Relaxed surfaces of CsLiNi12Sb2O18 (C2/m)

Miller indices refer to the conventional cell with roughly a = 5.2 Å, b = 9.0 Å, c = 16.9 Å, beta = 91.7°. A slab's termination, or an adsorbate's site, needn't be the most stable one. Unless it was free, the lattice is the bulk crystal's, which may come from another functional.

A (001) slab (2 Cs, 2 Li, 24 Ni, 36 O and 4 Sb atoms), relaxed in r2SCAN+U:
68
Lattice="5.2113 0 0 -0.0069 9.0301 0 0 0 33.2078" pbc="T T F"
Cs 0.076 8.78 8.502
O 3.498 0.02 10.775
O 0.826 1.464 10.766
O 3.486 2.975 10.768
O 0.883 4.535 10.765
O 3.453 6.045 10.771
O 0.877 7.509 10.793
Sb 1.741 6.004 11.641
Sb 4.333 1.52 11.679
Ni 1.731 3.002 11.697
Ni 4.343 4.517 11.697
Ni 4.334 7.516 11.777
Ni 1.741 9.025 11.773
O 5.156 0.091 13.009
O 2.709 1.493 12.992
O 5.162 2.908 12.987
O 2.557 4.599 12.996
O 0.115 6.021 12.985
O 2.545 7.427 12.989
Ni 3.493 0.001 14.306
Ni 0.856 1.492 14.3
Ni 3.463 3.026 14.289
Ni 0.885 4.518 14.285
Ni 3.459 6.001 14.291
Ni 0.86 7.53 14.293
O 4.319 1.544 15.396
O 1.715 2.975 15.372
O 4.385 4.514 15.369
O 1.715 6.052 15.396
O 4.316 7.485 15.373
O 1.771 9.028 15.376
Ni 2.605 1.505 16.606
Ni -0.003 3.01 16.602
Li 2.597 4.518 16.599
Ni -0.003 6.021 16.602
Ni 2.599 7.524 16.606
Li -0.002 9.027 16.608
O 3.428 0.001 17.839
O 0.887 1.54 17.835
O 3.495 2.971 17.812
O 0.825 4.517 17.832
O 3.49 6.061 17.835
O 0.881 7.493 17.812
Ni 4.35 1.489 18.918
Ni 1.746 3.023 18.907
Ni 4.321 4.515 18.902
Ni 1.736 6.016 18.915
Ni 4.347 7.544 18.917
Ni 1.71 9.027 18.923
O 2.651 1.607 20.221
O 5.105 3.022 20.216
O 2.657 4.424 20.199
O 0.05 6.118 20.218
O 2.48 7.524 20.223
O 0.039 8.946 20.211
Ni 0.855 4.52 21.435
Ni 3.473 6.029 21.43
Ni 0.871 1.513 21.511
Sb 3.481 2.995 21.528
Ni 3.463 9.028 21.511
Sb 0.854 7.541 21.567
O 4.328 1.54 22.44
O 1.776 3.051 22.442
O 4.315 4.495 22.433
O 1.719 6.036 22.415
O 4.354 7.5 22.437
O 1.712 9.011 22.443
Cs 2.519 4.765 24.705

A (13-3) slab (5 Cs, 5 Li, 60 Ni, 90 O and 10 Sb atoms, net moment 3.1 μB), relaxed in r2SCAN+U with the first 65 atoms held:
170
Lattice="9.0301 0 0 4.0492 18.4417 0 0 0 29.0929" pbc="T T F"
O 9.031 2.527 12.418
O 6.058 2.532 12.486
O 2.975 2.553 12.476
Ni 1.492 3.888 12.819
Ni 4.52 3.875 12.792
Ni 7.539 3.89 12.813
O 11.586 13.461 12.945
O 6.018 5.386 12.965
O 5.579 13.489 12.979
O 8.546 13.482 12.992
O 9.121 5.438 13.119
O 2.914 5.453 13.113
Ni 4.517 6.924 13.34
Sb 10.539 6.999 13.316
Ni 7.521 6.929 13.35
Cs 4.285 10.82 13.358
Sb 7.061 14.641 13.4
Ni 4.053 14.716 13.376
Ni 10.08 14.711 13.365
O 5.656 16.187 13.602
O 8.479 16.202 13.596
O 2.991 8.151 13.736
O 9.055 8.157 13.723
O 6.015 8.179 13.77
O 11.582 16.254 13.751
Ni 10.062 17.75 13.902
Ni 4.05 17.764 13.924
Ni 7.078 17.752 13.896
O 1.547 0.645 14.239
O 7.493 0.666 14.23
O 4.52 0.671 14.297
Ni 3.014 2.132 14.547
Ni 6.024 2.132 14.546
Li 9.034 2.132 14.546
O 4.518 3.593 14.796
O 1.545 3.598 14.863
O 7.492 3.619 14.854
Ni 9.037 4.941 15.169
Ni 3.026 4.956 15.191
Ni 6.009 4.954 15.197
O 1.505 6.452 15.342
O 7.072 14.527 15.323
O 4.033 14.548 15.37
O 10.096 14.555 15.357
O 4.608 6.504 15.497
O 7.431 6.519 15.491
Ni 3.007 7.995 15.728
Ni 9.034 7.99 15.717
Sb 6.026 8.065 15.693
Cs 8.802 11.886 15.735
Ni 5.567 15.777 15.742
Sb 11.578 15.707 15.777
Ni 8.57 15.782 15.753
O 3.966 17.268 15.973
O 10.173 17.253 15.98
O 4.542 9.223 16.101
O 7.508 9.217 16.114
O 10.532 9.245 16.148
O 7.069 17.32 16.128
Ni 1.499 0.374 16.28
Ni 4.518 0.389 16.301
Ni 7.546 0.376 16.273
O 2.98 1.732 16.607
O 6.064 1.711 16.617
O 9.037 1.737 16.675
O 11.612 11.928 7.807
O 5.561 11.782 7.89
O 8.541 11.753 7.907
Ni 10.096 12.761 8.472
Ni 4.048 12.894 8.464
Sb 7.061 12.718 8.572
Cs 3.824 9.604 8.938
O 5.677 14.269 8.897
O 8.443 14.284 8.907
O 11.595 14.365 9.065
Ni 7.057 15.736 9.289
Ni 10.052 15.731 9.279
Ni 4.043 15.814 9.292
O 5.593 17.048 9.57
O 8.57 17.089 9.584
O 11.509 17.065 9.565
Ni 3 0.105 9.896
Ni 6.029 0.1 9.9
Li 9.027 0.134 9.906
O 4.504 1.481 10.086
O 1.552 1.513 10.168
O 7.491 1.516 10.173
Ni 9.055 2.819 10.442
Ni 3.007 2.837 10.478
Ni 5.997 2.786 10.485
O 7.058 12.417 10.484
O 4.021 12.472 10.481
O 10.106 12.477 10.479
O 1.5 4.315 10.736
O 4.536 4.304 10.768
O 7.499 4.322 10.765
Sb 6.023 5.855 10.864
Ni 2.973 5.697 11.044
Ni 9.058 5.693 11.044
Sb 11.577 13.622 10.992
Ni 5.564 13.681 10.96
Ni 8.562 13.682 10.966
Cs 8.598 9.897 11.208
O 4.47 7.022 11.274
O 7.564 7.019 11.302
O 10.148 15.147 11.274
O 3.977 15.164 11.267
O 10.527 7.041 11.361
O 7.072 15.209 11.392
Ni 5.544 16.727 11.563
Ni 8.564 16.74 11.579
Ni 11.587 16.728 11.565
O 10.095 18.042 11.902
O 4.053 18.065 11.95
O 7.036 18.063 11.891
Ni 1.505 1.097 12.182
Li 4.506 1.106 12.179
Ni 7.535 1.095 12.186
Ni 1.5 3.174 16.908
Li 4.532 3.17 16.916
Ni 7.532 3.173 16.91
O 9.032 4.634 17.139
O 6.049 4.639 17.2
O 2.991 4.656 17.189
Ni 1.498 5.976 17.529
Ni 4.519 5.967 17.512
Ni 7.543 5.979 17.529
O 6.009 7.486 17.695
O 11.6 15.69 17.728
O 2.938 7.546 17.814
O 9.117 7.522 17.816
O 5.531 15.706 17.81
O 8.609 15.719 17.804
Ni 4.529 9.023 18.131
Ni 7.518 9.022 18.14
Sb 10.535 9.079 18.105
Ni 4.028 17.026 18.055
Ni 10.121 17.006 18.063
Sb 7.072 16.868 18.162
O 8.52 18.386 18.346
O 5.627 18.365 18.35
O 11.589 18.402 18.357
Cs 4.266 12.939 18.513
Ni 6.032 1.436 18.619
Ni 3.04 1.487 18.615
O 2.984 10.196 18.645
O 9.062 10.199 18.634
O 6.023 10.273 18.639
Ni 9.003 1.464 18.657
O 1.54 2.745 18.92
O 7.482 2.754 18.923
O 4.535 2.777 19.005
Ni 3.004 4.165 19.195
Ni 6.035 4.162 19.198
Li 9.039 4.154 19.198
O 1.567 5.629 19.527
O 4.512 5.602 19.505
O 7.491 5.64 19.517
Ni 9.03 6.899 19.805
Ni 3.03 6.955 19.812
Ni 6.03 6.955 19.802
O 10.532 8.317 20.031
O 4.639 8.394 20.203
O 7.427 8.396 20.159
Sb 6.023 9.964 20.549
Ni 3.014 9.846 20.638
Ni 9.003 9.829 20.64
O 4.519 10.931 21.162
O 7.499 10.806 21.347
O 10.528 10.495 21.456

A (101) slab (5 Cs, 5 Li, 60 Ni, 90 O and 10 Sb atoms, net moment 4 μB), relaxed in r2SCAN+U:
170
Lattice="9.0242 0 0 0 17.7861 0 0 0 30.7523" pbc="T T F"
O 0 7.013 7.935
O 3.017 7.309 8.018
O 6.007 7.309 8.018
Ni 1.527 6.347 8.744
Ni 7.497 6.347 8.744
Sb 4.512 6.485 8.817
O 3.121 4.958 9.322
O 5.903 4.958 9.322
O 0 4.892 9.464
Ni 4.512 3.527 9.846
Ni 1.522 3.559 9.824
Ni 7.503 3.559 9.824
O 0 2.253 10.248
O 2.965 2.298 10.242
O 6.06 2.298 10.242
Cs 0 9.537 10.221
Ni 1.509 0.865 10.671
Li 4.512 0.875 10.67
Ni 7.515 0.865 10.671
O 1.465 6.888 10.695
O 4.512 6.929 10.693
O 7.56 6.888 10.695
O 0 17.303 10.948
O 2.951 17.274 11.034
O 6.073 17.274 11.034
Ni 3.016 5.742 11.323
Ni 6.008 5.742 11.323
Sb 0 5.788 11.329
Ni 1.465 15.987 11.399
Ni 7.559 15.987 11.399
Ni 4.512 16.056 11.362
O 0 14.539 11.717
O 3.033 14.53 11.718
O 5.991 14.53 11.718
O 1.422 4.31 11.763
O 7.603 4.31 11.763
Sb 4.512 12.993 11.837
O 4.512 4.265 11.906
Ni 1.486 13.164 12.066
Ni 7.538 13.164 12.066
Ni 0 2.784 12.225
Ni 3.025 2.794 12.211
Ni 6 2.794 12.211
O 2.973 11.841 12.341
O 6.051 11.841 12.341
O 0 11.845 12.417
O 1.527 1.51 12.64
O 7.497 1.51 12.64
O 4.512 1.476 12.69
Cs 4.512 8.956 12.757
Li 0 0.042 13.007
Ni 3.009 0.047 13.01
Ni 6.015 0.047 13.01
O 0 6.125 13.228
O 3.039 6.132 13.318
O 5.986 6.132 13.318
O 4.512 16.417 13.349
O 1.544 16.385 13.397
O 7.48 16.385 13.397
Ni 0 15.079 13.725
Ni 3.033 15.067 13.74
Ni 5.991 15.067 13.74
Ni 1.509 4.942 13.855
Ni 7.515 4.942 13.855
Sb 4.512 5.018 13.89
O 4.512 13.536 13.892
O 1.417 13.487 14.124
O 7.607 13.487 14.124
O 3.101 3.507 14.233
O 5.924 3.507 14.233
O 0 3.449 14.366
Sb 0 11.961 14.373
Ni 3.013 12.047 14.384
Ni 6.011 12.047 14.384
Ni 1.484 1.948 14.62
Ni 4.512 1.947 14.649
Ni 7.541 1.948 14.62
O 1.475 10.831 14.887
O 4.512 10.837 14.944
O 7.549 10.831 14.887
O 0 0.595 15.045
O 2.975 0.647 15.019
O 6.049 0.647 15.019
Cs 0 8.049 15.376
Ni 1.5 16.942 15.376
Li 4.512 16.942 15.376
Ni 7.524 16.942 15.376
O 0 15.503 15.708
O 2.975 15.45 15.734
O 6.049 15.45 15.734
O 4.512 5.26 15.808
O 1.475 5.267 15.865
O 7.549 5.267 15.865
Ni 1.484 14.149 16.132
Ni 7.541 14.149 16.132
Ni 4.512 14.151 16.104
Sb 0 4.136 16.379
Ni 3.013 4.05 16.368
Ni 6.011 4.05 16.368
O 0 12.649 16.386
O 3.101 12.59 16.52
O 5.924 12.59 16.52
O 1.417 2.611 16.628
O 7.607 2.611 16.628
O 4.512 2.562 16.86
Sb 4.512 11.079 16.862
Ni 1.509 11.155 16.898
Ni 7.515 11.155 16.898
Ni 0 1.018 17.027
Ni 3.033 1.03 17.013
Ni 5.991 1.03 17.013
O 3.039 9.965 17.434
O 5.986 9.965 17.434
O 1.544 17.498 17.355
O 4.512 17.467 17.403
O 7.48 17.498 17.355
O 0 9.973 17.524
Li 0 16.056 17.746
Ni 3.009 16.05 17.742
Ni 6.015 16.05 17.742
Cs 4.512 7.142 17.995
O 1.527 14.587 18.113
O 4.512 14.622 18.062
O 7.497 14.587 18.113
O 0 4.252 18.335
O 2.973 4.256 18.411
O 6.051 4.256 18.411
Ni 0 13.313 18.527
Ni 3.025 13.304 18.541
Ni 6 13.304 18.541
Ni 1.486 2.934 18.686
Ni 7.538 2.934 18.686
O 4.512 11.833 18.846
Sb 4.512 3.104 18.915
O 0 1.558 19.036
O 3.033 1.567 19.034
O 5.991 1.567 19.034
O 1.422 11.788 18.99
O 7.603 11.788 18.99
Ni 4.512 0.042 19.39
Ni 1.465 0.111 19.353
Ni 7.559 0.111 19.353
Sb 0 10.309 19.423
Ni 3.016 10.355 19.429
Ni 6.008 10.355 19.429
O 2.951 16.61 19.719
O 6.073 16.61 19.719
O 0 16.58 19.804
O 1.465 9.21 20.057
O 4.512 9.168 20.06
O 7.56 9.21 20.057
Ni 1.509 15.232 20.081
Li 4.512 15.223 20.083
Ni 7.515 15.232 20.081
Cs 0 6.56 20.531
O 0 13.845 20.504
O 2.965 13.8 20.51
O 6.06 13.8 20.51
Ni 1.522 12.538 20.928
Ni 7.503 12.538 20.928
Ni 4.512 12.57 20.906
O 0 11.206 21.288
O 3.121 11.139 21.43
O 5.903 11.139 21.43
Sb 4.512 9.613 21.935
Ni 1.527 9.751 22.008
Ni 7.497 9.751 22.008
O 3.017 8.788 22.735
O 6.007 8.788 22.735
O 0 9.085 22.817

A (13-3) slab (5 Cs, 5 Li, 60 Ni, 90 O and 10 Sb atoms, net moment 2 μB), relaxed in r2SCAN+U with the first 65 atoms held:
170
Lattice="9.0301 0 0 4.0492 18.4417 0 0 0 29.0459" pbc="T T F"
O 9.031 2.527 12.418
O 6.058 2.532 12.486
O 2.975 2.553 12.476
Ni 1.492 3.888 12.819
Ni 4.52 3.875 12.792
Ni 7.539 3.89 12.813
O 11.586 13.461 12.945
O 6.018 5.386 12.965
O 5.579 13.489 12.979
O 8.546 13.482 12.992
O 9.121 5.438 13.119
O 2.914 5.453 13.113
Ni 4.517 6.924 13.34
Sb 10.539 6.999 13.316
Ni 7.521 6.929 13.35
Cs 4.285 10.82 13.358
Sb 7.061 14.641 13.4
Ni 4.053 14.716 13.376
Ni 10.08 14.711 13.365
O 5.656 16.187 13.602
O 8.479 16.202 13.596
O 2.991 8.151 13.736
O 9.055 8.157 13.723
O 6.015 8.179 13.77
O 11.582 16.254 13.751
Ni 10.062 17.75 13.902
Ni 4.05 17.764 13.924
Ni 7.078 17.752 13.896
O 1.547 0.645 14.239
O 7.493 0.666 14.23
O 4.52 0.671 14.297
Ni 3.014 2.132 14.547
Ni 6.024 2.132 14.546
Li 9.034 2.132 14.546
O 4.518 3.593 14.796
O 1.545 3.598 14.863
O 7.492 3.619 14.854
Ni 9.037 4.941 15.169
Ni 3.026 4.956 15.191
Ni 6.009 4.954 15.197
O 1.505 6.452 15.342
O 7.072 14.527 15.323
O 4.033 14.548 15.37
O 10.096 14.555 15.357
O 4.608 6.504 15.497
O 7.431 6.519 15.491
Ni 3.007 7.995 15.728
Ni 9.034 7.99 15.717
Sb 6.026 8.065 15.693
Cs 8.802 11.886 15.735
Ni 5.567 15.777 15.742
Sb 11.578 15.707 15.777
Ni 8.57 15.782 15.753
O 3.966 17.268 15.973
O 10.173 17.253 15.98
O 4.542 9.223 16.101
O 7.508 9.217 16.114
O 10.532 9.245 16.148
O 7.069 17.32 16.128
Ni 1.499 0.374 16.28
Ni 4.518 0.389 16.301
Ni 7.546 0.376 16.273
O 2.98 1.732 16.607
O 6.064 1.711 16.617
O 9.037 1.737 16.675
O 5.558 11.806 7.831
O 8.552 11.833 7.821
O 11.586 11.742 8.032
Sb 7.052 12.732 8.542
Ni 4.054 12.812 8.513
Ni 10.075 12.799 8.497
Ni 4.395 5.178 8.682
Cs 3.837 8.807 8.767
O 2.844 5.981 8.884
O 6.027 6.007 8.942
O 5.667 14.271 8.904
O 8.45 14.298 8.913
O 11.59 14.32 9.043
Ni 7.057 15.745 9.291
Ni 10.048 15.731 9.274
Ni 4.046 15.802 9.279
O 5.589 17.047 9.568
O 11.51 17.049 9.553
O 8.572 17.091 9.585
Ni 3.006 0.124 9.896
Ni 6.03 0.111 9.896
Li 9.034 0.159 9.889
O 4.504 1.485 10.086
O 1.558 1.512 10.171
O 7.5 1.508 10.171
Ni 9.061 2.843 10.44
O 7.065 12.414 10.449
Ni 6.027 2.803 10.468
Ni 2.983 2.879 10.469
O 4.022 12.473 10.508
O 10.1 12.482 10.486
O 4.629 4.307 10.631
O 1.452 4.272 10.798
O 7.469 4.349 10.814
Ni 2.89 5.829 10.819
Sb 6.074 5.879 10.859
Ni 9.07 5.711 11.027
Cs 8.657 9.777 11.047
Sb 11.576 13.621 10.996
Ni 5.569 13.674 10.956
Ni 8.556 13.678 10.963
O 4.548 7.006 11.305
O 7.566 7.024 11.31
O 10.153 15.147 11.275
O 3.971 15.163 11.264
O 10.479 7.108 11.378
O 7.071 15.209 11.398
Ni 5.542 16.734 11.555
Ni 8.565 16.747 11.574
Ni 11.59 16.733 11.551
O 10.097 18.037 11.906
O 7.035 18.059 11.898
O 4.055 18.06 11.956
Li 4.505 1.14 12.143
Ni 1.502 1.112 12.172
Ni 7.54 1.106 12.178
Ni 1.495 3.197 16.899
Li 4.526 3.209 16.897
Ni 7.529 3.198 16.899
O 9.029 4.636 17.143
O 6.046 4.638 17.204
O 2.977 4.651 17.199
Ni 1.49 6.012 17.522
Ni 4.502 5.982 17.498
Ni 7.547 6.001 17.523
O 5.993 7.484 17.702
O 11.603 15.7 17.732
O 2.947 7.548 17.799
O 9.11 7.532 17.843
O 5.572 15.713 17.884
O 8.573 15.726 17.888
Ni 4.52 9.005 18.118
Sb 10.472 9.147 18.112
Cs 4.407 12.775 18.138
Sb 7.074 16.911 18.073
Ni 4.027 17.029 18.07
Ni 10.128 17.011 18.075
Ni 7.521 9.07 18.179
O 9.026 10.309 18.431
O 5.689 18.312 18.427
O 8.47 18.336 18.404
O 11.591 18.401 18.367
Ni 3.035 1.512 18.622
Ni 6.033 1.466 18.615
O 2.99 10.218 18.615
Ni 8.979 1.518 18.66
O 6.001 10.257 18.775
O 1.526 2.744 18.924
O 7.47 2.765 18.924
O 4.532 2.763 19.008
Ni 2.98 4.186 19.194
Ni 6.024 4.175 19.189
Li 9.045 4.251 19.198
O 1.531 5.646 19.529
O 4.5 5.573 19.499
O 7.504 5.63 19.508
Ni 3.008 6.948 19.774
Ni 6.017 6.9 19.775
Ni 9.015 7 19.838
O 10.632 8.385 20.025
O 7.386 8.26 20.14
O 4.614 8.335 20.208
Ni 3.068 9.678 20.515
Sb 5.996 9.822 20.674
O 4.376 10.816 21.239

A (13-3) slab (5 Cs, 5 Li, 60 Ni, 90 O and 10 Sb atoms, net moment 2 μB), relaxed in r2SCAN+U with the first 65 atoms held:
170
Lattice="9.0301 0 0 4.0492 18.4417 0 0 0 29.0459" pbc="T T F"
O 9.031 2.527 12.418
O 6.058 2.532 12.486
O 2.975 2.553 12.476
Ni 1.492 3.888 12.819
Ni 4.52 3.875 12.792
Ni 7.539 3.89 12.813
O 11.586 13.461 12.945
O 6.018 5.386 12.965
O 5.579 13.489 12.979
O 8.546 13.482 12.992
O 9.121 5.438 13.119
O 2.914 5.453 13.113
Ni 4.517 6.924 13.34
Sb 10.539 6.999 13.316
Ni 7.521 6.929 13.35
Cs 4.285 10.82 13.358
Sb 7.061 14.641 13.4
Ni 4.053 14.716 13.376
Ni 10.08 14.711 13.365
O 5.656 16.187 13.602
O 8.479 16.202 13.596
O 2.991 8.151 13.736
O 9.055 8.157 13.723
O 6.015 8.179 13.77
O 11.582 16.254 13.751
Ni 10.062 17.75 13.902
Ni 4.05 17.764 13.924
Ni 7.078 17.752 13.896
O 1.547 0.645 14.239
O 7.493 0.666 14.23
O 4.52 0.671 14.297
Ni 3.014 2.132 14.547
Ni 6.024 2.132 14.546
Li 9.034 2.132 14.546
O 4.518 3.593 14.796
O 1.545 3.598 14.863
O 7.492 3.619 14.854
Ni 9.037 4.941 15.169
Ni 3.026 4.956 15.191
Ni 6.009 4.954 15.197
O 1.505 6.452 15.342
O 7.072 14.527 15.323
O 4.033 14.548 15.37
O 10.096 14.555 15.357
O 4.608 6.504 15.497
O 7.431 6.519 15.491
Ni 3.007 7.995 15.728
Ni 9.034 7.99 15.717
Sb 6.026 8.065 15.693
Cs 8.802 11.886 15.735
Ni 5.567 15.777 15.742
Sb 11.578 15.707 15.777
Ni 8.57 15.782 15.753
O 3.966 17.268 15.973
O 10.173 17.253 15.98
O 4.542 9.223 16.101
O 7.508 9.217 16.114
O 10.532 9.245 16.148
O 7.069 17.32 16.128
Ni 1.499 0.374 16.28
Ni 4.518 0.389 16.301
Ni 7.546 0.376 16.273
O 2.98 1.732 16.607
O 6.064 1.711 16.617
O 9.037 1.737 16.675
O 5.559 11.783 7.85
O 8.55 11.818 7.83
O 11.589 11.726 8.038
Sb 7.052 12.722 8.549
Ni 4.05 12.797 8.516
Ni 10.081 12.781 8.497
Ni 4.397 5.165 8.688
Cs 3.929 8.861 8.751
O 2.85 5.987 8.894
O 6.014 6.017 8.944
O 5.669 14.261 8.902
O 8.449 14.291 8.914
O 11.591 14.318 9.046
Ni 7.057 15.737 9.29
Ni 10.049 15.724 9.274
Ni 4.045 15.795 9.279
O 5.589 17.042 9.567
O 11.509 17.047 9.553
O 8.571 17.088 9.584
Ni 3.005 0.116 9.895
Ni 6.03 0.106 9.895
Li 9.033 0.151 9.89
O 4.504 1.484 10.084
O 1.558 1.508 10.171
O 7.501 1.508 10.171
Ni 9.062 2.838 10.44
Ni 6.027 2.798 10.469
Ni 2.983 2.869 10.473
O 7.066 12.411 10.457
O 4.024 12.469 10.514
O 10.099 12.48 10.49
O 4.627 4.308 10.621
O 1.456 4.272 10.794
O 7.466 4.35 10.811
Ni 2.895 5.835 10.824
Sb 6.076 5.88 10.863
Ni 9.07 5.71 11.029
Cs 8.677 9.78 11.038
Sb 11.576 13.618 10.997
Ni 5.569 13.672 10.957
Ni 8.556 13.676 10.964
O 4.548 7.005 11.305
O 7.568 7.025 11.307
O 10.153 15.147 11.275
O 3.972 15.162 11.264
O 10.48 7.104 11.377
O 7.071 15.209 11.397
Ni 5.542 16.73 11.554
Ni 8.565 16.743 11.574
Ni 11.589 16.73 11.551
O 10.097 18.038 11.905
O 7.035 18.058 11.897
O 4.054 18.06 11.955
Li 4.506 1.134 12.146
Ni 1.502 1.108 12.173
Ni 7.54 1.103 12.179
Ni 1.495 3.197 16.901
Li 4.526 3.211 16.901
Ni 7.529 3.199 16.9
O 9.029 4.635 17.142
O 2.978 4.65 17.198
O 6.046 4.638 17.202
Ni 1.491 6.012 17.524
Ni 4.502 5.984 17.499
Ni 7.547 6.001 17.524
O 5.992 7.481 17.7
O 11.603 15.701 17.732
O 2.948 7.546 17.797
O 9.111 7.53 17.84
O 5.571 15.714 17.884
O 8.573 15.726 17.887
Ni 4.521 9.007 18.121
Sb 10.472 9.147 18.112
Sb 7.073 16.911 18.073
Ni 4.027 17.029 18.07
Ni 10.128 17.011 18.075
Ni 7.52 9.071 18.183
Cs 4.402 12.777 18.17
O 9.025 10.31 18.429
O 5.689 18.313 18.426
O 8.469 18.336 18.404
O 11.59 18.402 18.366
Ni 3.035 1.513 18.623
Ni 6.033 1.466 18.616
O 2.989 10.218 18.611
Ni 8.979 1.519 18.661
O 6.001 10.257 18.778
O 1.526 2.744 18.924
O 7.47 2.765 18.925
O 4.532 2.763 19.008
Ni 2.98 4.188 19.195
Ni 6.024 4.177 19.19
Li 9.045 4.254 19.201
O 1.532 5.647 19.53
O 4.5 5.574 19.5
O 7.502 5.627 19.507
Ni 6.018 6.903 19.775
Ni 3.009 6.951 19.775
Ni 9.013 7.002 19.838
O 10.632 8.385 20.023
O 7.39 8.256 20.132
O 4.615 8.338 20.209
Ni 3.065 9.682 20.513
Sb 5.996 9.832 20.681
O 4.369 10.827 21.225

A (13-2) slab (5 Cs, 5 Li, 60 Ni, 90 O and 10 Sb atoms, net moment 4 μB), relaxed in r2SCAN+U with the first 90 atoms held:
170
Lattice="9.0301 0 0 -0.4679 17.5376 0 0 0 31.4821" pbc="T T F"
Ni 0 5.645 12.695
Ni 3.003 5.649 12.706
Sb 6.022 5.723 12.681
O 5.592 16.84 12.735
O 2.508 16.862 12.728
O 8.565 16.858 12.796
Ni 1.507 0.734 13.24
Li 4.517 0.734 13.241
Ni 7.527 0.734 13.242
O 4.538 6.815 13.242
Cs -0.232 9.503 13.241
O 1.062 12.199 13.228
O 4.029 12.19 13.24
O 7.068 12.175 13.19
O 1.498 6.83 13.291
O 7.504 6.807 13.254
O 0.001 2.148 13.686
O 2.975 2.166 13.747
O 6.058 2.143 13.754
Sb 2.544 13.283 13.8
Ni 5.563 13.357 13.776
Ni 8.566 13.36 13.787
Ni 4.52 3.433 14.239
O 1.139 14.787 14.211
O 3.962 14.803 14.207
Ni 1.492 3.441 14.268
Ni 7.539 3.444 14.262
O 7.065 14.833 14.367
O 6.018 4.906 14.615
Ni 2.561 16.298 14.714
Ni 5.545 16.295 14.72
Ni 8.564 16.306 14.743
O 0.091 4.936 14.775
O 2.914 4.952 14.771
O 1.547 0.036 15.235
O 7.493 0.058 15.228
Ni 4.517 6.379 15.195
Ni 7.521 6.382 15.206
Sb 1.509 6.457 15.182
O 4.52 0.054 15.296
Li 0.004 1.468 15.741
Ni 3.014 1.468 15.742
Ni 6.024 1.467 15.74
O 0.024 7.549 15.742
Cs 4.285 10.236 15.741
O 2.555 12.909 15.69
O 5.579 12.932 15.728
O 8.546 12.924 15.74
O 2.991 7.54 15.754
O 6.015 7.564 15.792
O 4.518 2.881 16.186
O 7.492 2.899 16.247
O 1.545 2.877 16.254
Sb 7.061 14.016 16.301
Ni 1.05 14.091 16.276
Ni 4.053 14.094 16.287
Ni 0.007 4.166 16.739
O 5.656 15.521 16.711
O 8.479 15.537 16.707
Ni 3.026 4.178 16.762
Ni 6.009 4.175 16.768
O 2.552 15.567 16.867
O 1.505 5.64 17.115
Ni 1.031 17.029 17.22
Ni 4.05 17.04 17.243
Ni 7.078 17.032 17.214
O 4.608 5.67 17.276
O 7.431 5.686 17.271
O 2.98 0.792 17.728
O 6.064 0.77 17.735
Ni 0.004 7.113 17.695
Ni 3.007 7.116 17.707
Sb 6.026 7.19 17.682
O 0.007 0.788 17.796
Ni 1.511 2.201 18.241
Li 4.521 2.201 18.241
Ni 7.531 2.202 18.242
O 4.542 8.283 18.242
Cs -0.228 10.97 18.241
O 7.072 13.643 18.191
O 1.066 13.666 18.228
O 4.033 13.658 18.24
O 1.502 8.297 18.292
O 7.508 8.274 18.255
O 0.005 3.615 18.686
O 2.979 3.633 18.747
O 6.062 3.611 18.754
Sb 2.548 14.75 18.801
Ni 5.567 14.824 18.776
Ni 8.57 14.828 18.787
O 1.071 11.327 7.836
O 7.067 11.661 7.76
O 4.047 11.167 8.031
Sb 2.542 12.081 8.73
Ni 5.554 12.2 8.659
Ni 8.593 12.208 8.658
O 1.146 13.563 9.322
O 3.928 13.572 9.275
O 7.065 13.622 9.463
Ni 2.54 14.96 9.871
Ni 5.541 14.96 9.863
Ni 8.565 15.017 9.874
O 1.078 16.216 10.323
O 7.001 16.228 10.314
O 4.056 16.252 10.342
Cs 4.24 9.048 10.419
O 2.545 11.499 10.58
O 5.586 11.574 10.589
O 8.534 11.562 10.594
Ni 6.031 0.12 10.849
Ni 3 0.13 10.851
Li -0.002 0.15 10.861
O 4.506 1.465 11.244
Ni 1.048 12.671 11.247
O 1.555 1.492 11.328
O 7.488 1.49 11.331
Sb 7.068 12.613 11.274
Ni 4.041 12.683 11.257
Ni 5.996 2.714 11.816
Ni 0.03 2.763 11.788
Ni 3.002 2.776 11.824
O 5.63 14.079 11.757
O 8.487 14.102 11.755
O 2.562 14.118 11.884
Ni 1.024 15.59 12.246
Ni 7.076 15.594 12.246
O 4.524 4.208 12.306
O 7.512 4.227 12.306
O 1.5 4.259 12.258
Ni 4.048 15.606 12.268
Ni 1.494 4.879 19.236
Ni 4.522 4.867 19.214
Ni 7.547 4.883 19.236
O 1.059 16.246 19.176
O 7.07 16.214 19.224
O 4.047 16.265 19.176
O 6.008 6.355 19.598
Ni 3.042 0.222 19.666
Ni 6.037 0.159 19.658
Ni 9.008 0.172 19.694
O 0.083 6.371 19.727
O 2.94 6.394 19.725
O 1.551 1.445 20.151
O 7.483 1.443 20.154
O 4.532 1.471 20.238
Ni 4.529 7.79 20.225
Ni 7.522 7.802 20.235
Sb 1.503 7.86 20.208
Li 0.01 2.785 20.621
Ni 3.007 2.815 20.633
Ni 6.038 2.805 20.632
O 0.037 8.911 20.888
O 2.984 8.899 20.893
O 6.025 8.974 20.902
O 4.514 4.221 21.14
Cs 4.33 11.425 21.063
O 1.569 4.245 21.168
O 7.492 4.256 21.16
Ni 0.005 5.455 21.608
Ni 3.03 5.513 21.62
Ni 6.03 5.512 21.612
O 1.505 6.851 22.019
O 4.642 6.901 22.208
O 7.425 6.91 22.161
Ni -0.023 8.265 22.824
Ni 3.016 8.273 22.823
Sb 6.028 8.392 22.752
O 4.523 9.306 23.451
O 7.499 9.146 23.646
O 1.503 8.812 23.722
